Relaxed crystal structures

TaNb5 (Cmmm), relaxed in r2SCAN:
{"group": "Cmmm", "cell": {"a": 4.698, "b": 13.943, "c": 3.302}, "sites": [["Ta", "2a", 0, 0, 0], ["Nb", "2c", 0.5, 0, 0.5], ["Nb", "4i", 0, 0.3352, 0], ["Nb", "4j", 0, 0.1682, 0.5]]}

Nb5Ge3H (I4/mcm), no spin, relaxed in r2SCAN:
{"group": "I4/mcm", "cell": {"a": 6.713, "c": 12.081}, "sites": [["Nb", "4c", 0, 0, 0], ["Nb", "16l", 0.1645, 0.6645, 0.1499], ["Ge", "4a", 0, 0, 0.25], ["Ge", "8h", 0.3662, 0.8662, 0], ["H", "4b", 0, 0.5, 0.25]]}

Nb5Si3H (I4/mcm), no spin, relaxed in r2SCAN:
{"group": "I4/mcm", "cell": {"a": 6.607, "c": 11.942}, "sites": [["Nb", "4c", 0, 0, 0], ["Nb", "16l", 0.1671, 0.6671, 0.1471], ["Si", "4a", 0, 0, 0.25], ["Si", "8h", 0.372, 0.872, 0], ["H", "4b", 0, 0.5, 0.25]]}

NbGa3 (I4/mmm), no spin, relaxed in r2SCAN:
{"group": "I4/mmm", "cell": {"a": 3.791, "c": 8.721}, "sites": [["Nb", "2a", 0, 0, 0], ["Ga", "2b", 0, 0, 0.5], ["Ga", "4d", 0, 0.5, 0.25]]}

Nb3Be2 (P4/mbm), relaxed in r2SCAN:
{"group": "P4/mbm", "cell": {"a": 6.509, "c": 3.362}, "sites": [["Nb", "2a", 0, 0, 0], ["Nb", "4h", 0.1796, 0.6796, 0.5], ["Be", "4g", 0.3864, 0.8864, 0]]}

NbBeH (Cmcm), no spin, relaxed in r2SCAN:
{"group": "Cmcm", "cell": {"a": 3.441, "b": 9.337, "c": 3.473}, "sites": [["Nb", "4c", 0, 0.1462, 0.25], ["Be", "4c", 0, 0.438, 0.25], ["H", "4c", 0, 0.7535, 0.25]]}

Nb3Au2 (I4/mmm), relaxed in r2SCAN:
{"group": "I4/mmm", "cell": {"a": 3.403, "c": 15.278}, "sites": [["Nb", "2a", 0, 0, 0], ["Nb", "4e", 0, 0, 0.3999], ["Au", "4e", 0, 0, 0.1994]]}

Nb5Si3 (I4/mcm), relaxed in r2SCAN:
{"group": "I4/mcm", "cell": {"a": 6.586, "c": 11.882}, "sites": [["Nb", "4c", 0, 0, 0], ["Nb", "16l", 0.1665, 0.6665, 0.1487], ["Si", "4a", 0, 0, 0.25], ["Si", "8h", 0.3713, 0.8713, 0]]}

Nb5Ga3H (I4/mcm), no spin, relaxed in r2SCAN:
{"group": "I4/mcm", "cell": {"a": 6.747, "c": 12.07}, "sites": [["Nb", "4c", 0, 0, 0], ["Nb", "16l", 0.1677, 0.6677, 0.1501], ["Ga", "4a", 0, 0, 0.25], ["Ga", "8h", 0.3704, 0.8704, 0], ["H", "4b", 0, 0.5, 0.25]]}

Nb5Ga3 (I4/mcm), no spin, relaxed in r2SCAN:
{"group": "I4/mcm", "cell": {"a": 6.784, "c": 11.765}, "sites": [["Nb", "4c", 0, 0, 0], ["Nb", "16l", 0.1636, 0.6636, 0.1555], ["Ga", "4a", 0, 0, 0.25], ["Ga", "8h", 0.3672, 0.8672, 0]]}
